Relaxed structures from a DFT study of the ligand transfer O* + MoF6 → O-MoF5* + F*, which hands F to a top Mo atom (originally bonded to 6 O) on bare α-MoO3(010)

They can include metastable forms and reference structures, such as a clean host or a free molecule. Learned potentials proposed many of the starting structures, and made any amorphous part.

A slab (F6Mo19O54), relaxed in r2SCAN+rVV10 with the first 27 atoms held:
79
Lattice="11.0355 0 0 0 11.7096 0 0 0 22.5" pbc="T T F"
O 2.753 3.767 6
O 6.432 3.767 6
O 10.111 3.767 6
O 2.753 7.671 6
O 6.432 7.671 6
O 10.111 7.671 6
O 2.753 11.574 6
O 6.432 11.574 6
O 10.111 11.574 6
Mo 2.754 3.602 7.657
Mo 6.432 3.602 7.657
Mo 10.111 3.602 7.657
Mo 2.754 7.505 7.657
Mo 6.432 7.505 7.657
Mo 10.111 7.505 7.657
Mo 2.754 11.409 7.657
Mo 6.432 11.409 7.657
Mo 10.111 11.409 7.657
O 2.754 1.868 7.876
O 6.432 1.868 7.876
O 10.111 1.868 7.876
O 2.754 5.771 7.876
O 6.432 5.771 7.876
O 10.111 5.771 7.876
O 2.754 9.674 7.876
O 6.432 9.674 7.876
O 10.111 9.674 7.876
O 0.917 3.891 8.185
O 4.59 3.891 8.185
O 8.271 3.895 8.177
O 0.914 7.799 8.178
O 4.593 7.8 8.178
O 8.271 7.799 8.18
O 0.917 11.704 8.187
O 4.591 11.704 8.186
O 8.271 11.702 8.175
O 6.434 3.892 10.036
O 10.109 3.892 10.035
O 2.754 7.791 10.04
O 6.433 7.791 10.044
O 10.11 7.792 10.042
O 6.435 11.695 10.031
O 10.107 11.695 10.029
O 2.754 3.886 10.079
O 2.754 11.702 10.066
O 0.904 2.015 10.341
O 4.603 2.015 10.34
O 8.271 2.016 10.305
O 0.916 5.92 10.286
O 4.591 5.92 10.289
O 8.272 5.919 10.309
O 0.915 9.818 10.298
O 4.593 9.818 10.3
O 8.271 9.821 10.307
Mo 0.908 0.278 10.565
Mo 4.599 0.278 10.567
Mo 8.271 0.282 10.557
Mo 0.908 4.191 10.568
Mo 4.599 4.19 10.569
Mo 8.272 4.184 10.559
Mo 0.914 8.086 10.556
Mo 4.593 8.086 10.559
Mo 8.272 8.088 10.561
O 0.859 0.092 12.22
O 4.647 0.093 12.222
O 8.273 0.134 12.216
O 8.272 4.035 12.218
O 0.855 4.087 12.23
O 4.651 4.085 12.231
O 0.915 7.938 12.216
O 4.591 7.939 12.218
O 8.272 7.942 12.221
F 2.753 2.095 12.744
F 2.74 0.271 14.581
F 0.91 2.095 14.554
Mo 2.737 2.097 14.591
F 4.563 2.098 14.589
F 2.737 3.924 14.578
F 2.717 2.1 16.415

A slab (F6Mo19O54), relaxed in r2SCAN+rVV10 with the first 27 atoms held:
79
Lattice="11.0355 0 0 0 11.7096 0 0 0 22.5" pbc="T T F"
O 2.753 3.767 6
O 6.432 3.767 6
O 10.111 3.767 6
O 2.753 7.671 6
O 6.432 7.671 6
O 10.111 7.671 6
O 2.753 11.574 6
O 6.432 11.574 6
O 10.111 11.574 6
Mo 2.754 3.602 7.657
Mo 6.432 3.602 7.657
Mo 10.111 3.602 7.657
Mo 2.754 7.505 7.657
Mo 6.432 7.505 7.657
Mo 10.111 7.505 7.657
Mo 2.754 11.409 7.657
Mo 6.432 11.409 7.657
Mo 10.111 11.409 7.657
O 2.754 1.868 7.876
O 6.432 1.868 7.876
O 10.111 1.868 7.876
O 2.754 5.771 7.876
O 6.432 5.771 7.876
O 10.111 5.771 7.876
O 2.754 9.674 7.876
O 6.432 9.674 7.876
O 10.111 9.674 7.876
O 0.912 3.891 8.185
O 4.593 3.895 8.177
O 8.274 3.89 8.186
O 0.915 7.799 8.178
O 4.593 7.799 8.18
O 8.271 7.799 8.178
O 0.912 11.703 8.187
O 4.593 11.701 8.174
O 8.274 11.703 8.187
O 2.755 3.891 10.035
O 6.43 3.891 10.035
O 2.755 7.791 10.042
O 6.431 7.791 10.042
O 10.111 7.791 10.039
O 2.757 11.695 10.029
O 6.429 11.695 10.029
O 10.111 3.886 10.078
O 10.111 11.701 10.067
O 0.926 2.015 10.34
O 4.593 2.016 10.305
O 8.26 2.015 10.341
O 0.913 5.919 10.287
O 4.593 5.919 10.309
O 8.273 5.919 10.286
O 0.915 9.818 10.3
O 4.593 9.821 10.307
O 8.271 9.818 10.299
Mo 0.922 0.277 10.565
Mo 4.593 0.281 10.556
Mo 8.265 0.277 10.565
Mo 0.92 4.19 10.568
Mo 4.593 4.184 10.559
Mo 8.265 4.19 10.568
Mo 0.914 8.085 10.556
Mo 4.593 8.087 10.562
Mo 8.272 8.085 10.556
O 0.97 0.093 12.221
O 4.593 0.135 12.215
O 8.215 0.091 12.221
O 4.593 4.035 12.218
O 0.972 4.085 12.23
O 8.213 4.086 12.23
O 0.912 7.937 12.216
O 4.593 7.941 12.221
O 8.273 7.937 12.216
F 10.111 2.092 12.741
F 10.115 0.265 14.577
F 0.905 2.092 14.565
F 8.287 2.09 14.572
Mo 10.114 2.092 14.588
F 10.112 3.918 14.577
F 10.117 2.092 16.413

A slab (F6Mo19O54), relaxed in r2SCAN+rVV10 with the first 27 atoms held:
79
Lattice="11.0355 0 0 0 11.7096 0 0 0 22.5" pbc="T T F"
O 2.753 3.767 6
O 6.432 3.767 6
O 10.111 3.767 6
O 2.753 7.671 6
O 6.432 7.671 6
O 10.111 7.671 6
O 2.753 11.574 6
O 6.432 11.574 6
O 10.111 11.574 6
Mo 2.754 3.602 7.657
Mo 6.432 3.602 7.657
Mo 10.111 3.602 7.657
Mo 2.754 7.505 7.657
Mo 6.432 7.505 7.657
Mo 10.111 7.505 7.657
Mo 2.754 11.409 7.657
Mo 6.432 11.409 7.657
Mo 10.111 11.409 7.657
O 2.754 1.868 7.876
O 6.432 1.868 7.876
O 10.111 1.868 7.876
O 2.754 5.771 7.876
O 6.432 5.771 7.876
O 10.111 5.771 7.876
O 2.754 9.674 7.876
O 6.432 9.674 7.876
O 10.111 9.674 7.876
O 0.922 11.676 8.054
O 4.612 0.027 8.24
O 8.254 0.001 8.168
O 0.916 3.879 8.206
O 4.592 3.886 8.196
O 8.271 3.894 8.179
O 0.916 7.812 8.205
O 4.587 7.801 8.191
O 8.27 7.791 8.178
O 2.87 11.697 9.944
O 6.406 11.685 9.927
O 2.755 3.869 10.035
O 6.421 3.94 10.038
O 10.122 7.827 10.038
O 10.039 11.683 10.034
O 10.123 3.847 10.064
O 6.425 7.752 10.05
O 2.724 7.885 10.062
O 8.216 2.044 10.311
O 0.921 5.915 10.332
O 4.531 5.944 10.273
O 8.31 5.91 10.297
O 8.225 9.803 10.298
Mo 4.532 0.279 10.4
O 4.623 2.005 10.365
O 4.644 9.814 10.384
Mo 8.207 0.299 10.517
O 1.002 1.883 10.504
Mo 4.584 4.219 10.539
O 0.826 9.945 10.546
Mo 0.919 4.195 10.569
Mo 8.279 4.178 10.57
Mo 4.593 8.075 10.577
Mo 8.265 8.079 10.562
Mo 0.897 8.185 10.587
Mo 0.577 0.338 11.177
O 4.673 0.06 12.234
O 8.071 0.097 12.165
O 0.931 4.044 12.23
O 4.589 4.061 12.199
O 8.26 4.055 12.23
O 0.886 7.877 12.222
O 4.591 7.86 12.228
O 8.286 7.936 12.222
F 1.965 11.475 12.289
O 10.651 0.74 12.473
F 6.178 10.014 13.377
F 3.619 9.934 13.839
Mo 4.927 11.203 14.014
F 6.208 0.778 14.262
F 3.656 0.679 14.585
F 5.237 10.608 15.713

A slab (F6Mo19O54), relaxed in r2SCAN+rVV10 with the first 27 atoms held:
79
Lattice="11.0355 0 0 0 11.7096 0 0 0 22.5" pbc="T T F"
O 2.753 3.767 6
O 6.432 3.767 6
O 10.111 3.767 6
O 2.753 7.671 6
O 6.432 7.671 6
O 10.111 7.671 6
O 2.753 11.574 6
O 6.432 11.574 6
O 10.111 11.574 6
Mo 2.754 3.602 7.657
Mo 6.432 3.602 7.657
Mo 10.111 3.602 7.657
Mo 2.754 7.505 7.657
Mo 6.432 7.505 7.657
Mo 10.111 7.505 7.657
Mo 2.754 11.409 7.657
Mo 6.432 11.409 7.657
Mo 10.111 11.409 7.657
O 2.754 1.868 7.876
O 6.432 1.868 7.876
O 10.111 1.868 7.876
O 2.754 5.771 7.876
O 6.432 5.771 7.876
O 10.111 5.771 7.876
O 2.754 9.674 7.876
O 6.432 9.674 7.876
O 10.111 9.674 7.876
O 0.906 11.675 8.054
O 4.61 0.001 8.169
O 8.253 0.026 8.24
O 0.913 3.879 8.206
O 4.593 3.895 8.179
O 8.272 3.886 8.195
O 0.913 7.813 8.205
O 4.594 7.791 8.179
O 8.277 7.801 8.191
O 6.458 11.684 9.927
O 9.994 11.696 9.944
O 6.443 3.939 10.038
O 10.109 3.868 10.036
O 2.742 7.828 10.039
O 6.439 7.752 10.05
O 2.825 11.684 10.034
O 2.742 3.846 10.065
O 10.14 7.884 10.063
O 4.649 2.044 10.31
O 0.908 5.914 10.33
O 4.554 5.91 10.297
O 8.333 5.943 10.271
O 4.64 9.802 10.298
Mo 8.332 0.279 10.4
O 8.241 2.005 10.365
O 8.22 9.814 10.388
Mo 4.658 0.299 10.517
O 0.827 1.884 10.505
Mo 8.28 4.218 10.539
Mo 0.91 4.194 10.57
Mo 4.586 4.178 10.57
Mo 4.599 8.079 10.563
Mo 8.271 8.074 10.577
Mo 0.932 8.185 10.589
O 1.003 9.946 10.55
Mo 1.251 0.338 11.178
O 4.793 0.096 12.165
O 8.19 0.063 12.235
O 0.897 4.045 12.231
O 4.605 4.055 12.23
O 8.275 4.062 12.199
O 0.942 7.874 12.224
O 4.58 7.937 12.223
O 8.272 7.855 12.228
F 10.899 11.479 12.291
O 2.213 0.74 12.473
F 6.687 10.007 13.361
F 9.246 9.927 13.827
Mo 7.935 11.192 14.01
F 6.651 0.762 14.267
F 9.202 0.666 14.594
F 7.623 10.58 15.703

A slab (F6Mo19O54), relaxed in r2SCAN+rVV10 with the first 27 atoms held:
79
Lattice="11.0355 0 0 0 11.7096 0 0 0 22.5" pbc="T T F"
O 2.753 3.767 6
O 6.432 3.767 6
O 10.111 3.767 6
O 2.753 7.671 6
O 6.432 7.671 6
O 10.111 7.671 6
O 2.753 11.574 6
O 6.432 11.574 6
O 10.111 11.574 6
Mo 2.754 3.602 7.657
Mo 6.432 3.602 7.657
Mo 10.111 3.602 7.657
Mo 2.754 7.505 7.657
Mo 6.432 7.505 7.657
Mo 10.111 7.505 7.657
Mo 2.754 11.409 7.657
Mo 6.432 11.409 7.657
Mo 10.111 11.409 7.657
O 2.754 1.868 7.876
O 6.432 1.868 7.876
O 10.111 1.868 7.876
O 2.754 5.771 7.876
O 6.432 5.771 7.876
O 10.111 5.771 7.876
O 2.754 9.674 7.876
O 6.432 9.674 7.876
O 10.111 9.674 7.876
O 4.594 11.704 8.149
O 0.913 3.902 8.19
O 4.589 3.893 8.18
O 8.269 3.898 8.172
O 0.912 7.808 8.197
O 4.589 7.794 8.177
O 8.275 7.796 8.183
O 8.28 11.702 8.159
O 0.917 11.701 8.267
O 2.776 11.645 9.917
O 6.442 0.002 9.978
O 2.731 3.858 10.028
O 10.107 3.909 10.011
O 2.741 7.821 10.035
O 6.422 7.773 10.034
O 10.115 11.701 9.979
O 6.419 3.897 10.057
O 10.123 7.825 10.065
O 0.802 1.943 10.169
O 4.575 2.008 10.326
O 8.276 2.038 10.286
O 0.92 5.942 10.337
O 4.55 5.906 10.305
O 8.275 5.917 10.3
O 4.601 9.817 10.3
O 8.248 9.814 10.306
Mo 8.328 0.295 10.514
Mo 0.905 4.213 10.512
O 0.929 9.888 10.458
Mo 1.022 0.309 10.61
Mo 4.641 0.271 10.559
Mo 4.578 4.173 10.568
Mo 8.266 4.181 10.559
Mo 0.918 8.121 10.581
Mo 4.593 8.085 10.558
Mo 8.262 8.085 10.565
F 2.214 0.859 11.98
O 4.77 0.086 12.204
O 8.284 0.134 12.17
O 0.888 3.953 12.159
O 4.57 4.041 12.226
O 8.291 4.041 12.218
O 0.946 7.862 12.22
O 4.591 7.939 12.216
O 8.223 7.928 12.221
O 0.063 0.056 12.252
F 1.714 10.213 13.415
F 10.166 9.637 13.456
Mo 0.169 11.074 13.973
F 9.7 0.209 14.573
F 1.141 0.802 14.557
F 0.451 10.25 15.587
